Relaxed structures: ZnTe/Hg0.0625Cd0.9375S0.25Se0.75 on ZnTe(001)

Each layer is strained to the substrate's lattice, and an alloy is one quasirandom cell.

A superlattice of the two layers (Cd22Hg2S7Se17Te24Zn24), relaxed in r2SCAN:
96
Lattice="8.6083 0 0 0 8.6083 0 0 0 36.2746" pbc="T T T"
Zn 4.282 4.387 0.729
Zn 4.284 8.524 0.724
Zn 0.021 4.317 0.778
Zn 0.019 8.6 0.775
Te 6.444 4.315 2.248
Te 6.444 8.599 2.245
Te 2.164 4.321 2.288
Te 2.164 8.593 2.283
Zn 2.16 2.152 3.777
Zn 6.446 2.152 3.759
Zn 2.15 6.458 3.821
Zn 6.457 6.457 3.776
Te 4.308 2.153 5.305
Te 8.603 2.152 5.286
Te 4.314 6.458 5.318
Te 8.597 6.457 5.319
Zn 4.307 0.007 6.831
Zn 8.601 0.012 6.827
Zn 4.307 4.3 6.831
Zn 8.601 4.294 6.827
Te 2.149 0.003 8.35
Te 2.149 4.302 8.35
Te 6.455 0.003 8.357
Te 6.455 4.301 8.357
Zn 2.152 2.152 9.877
Zn 6.456 2.152 9.879
Zn 2.151 6.457 9.875
Zn 6.457 6.457 9.876
Te 4.305 2.151 11.402
Te 8.607 2.152 11.402
Te 4.305 6.458 11.402
Te 8.607 6.457 11.401
Zn 4.307 0.002 12.93
Zn 8.605 0.001 12.927
Zn 4.307 4.303 12.925
Zn 8.605 4.304 12.925
Te 2.149 0.002 14.447
Te 2.152 4.302 14.44
Te 6.459 0.002 14.461
Te 6.456 4.302 14.456
Zn 2.152 2.154 15.973
Zn 6.457 2.152 15.992
Zn 2.157 6.454 15.965
Zn 6.452 6.456 15.983
Te 0.012 2.188 17.501
Te 4.292 2.152 17.49
Te 0.012 6.416 17.476
Te 4.293 6.454 17.484
Hg 0.069 8.592 19.215
Cd 0.058 4.318 19.333
Cd 4.249 4.304 19.273
Cd 4.238 8.605 19.271
Se 6.447 8.589 20.738
S 2.171 4.32 20.767
Se 6.44 4.32 20.777
S 2.166 8.591 20.757
Cd 2.157 2.145 22.132
Cd 2.211 6.463 22.194
Cd 6.454 2.128 22.264
Cd 6.393 6.477 22.325
Se 0.04 2.134 23.726
Se 4.265 2.135 23.737
Se 0.035 6.471 23.72
S 4.264 6.473 23.734
Cd 0.007 4.306 25.23
Cd 4.295 4.362 25.176
Cd 4.241 8.55 25.235
Cd 0.062 8.603 25.288
Se 2.166 4.311 26.745
Se 6.44 4.31 26.737
S 2.166 8.6 26.733
Se 6.443 8.602 26.734
Cd 2.16 2.088 28.191
Cd 2.156 6.519 28.206
Cd 6.452 2.149 28.28
Cd 6.454 6.459 28.29
Se 4.273 2.141 29.783
Se 0.034 2.158 29.778
Se 0.032 6.451 29.777
Se 4.274 6.468 29.786
Cd 4.242 0.002 31.331
Cd 0.08 4.31 31.334
Cd 4.229 4.303 31.304
Hg 0.058 8.603 31.351
S 2.166 4.317 32.808
Se 6.447 4.319 32.768
S 2.178 8.598 32.829
Se 6.432 8.599 32.818
Cd 2.162 2.158 34.193
Cd 2.209 6.453 34.234
Cd 6.449 2.171 34.305
Cd 6.4 6.442 34.344
Se 0.032 2.157 35.783
Se 4.272 2.156 35.8
Se 0.03 6.455 35.764
S 4.274 6.453 35.779
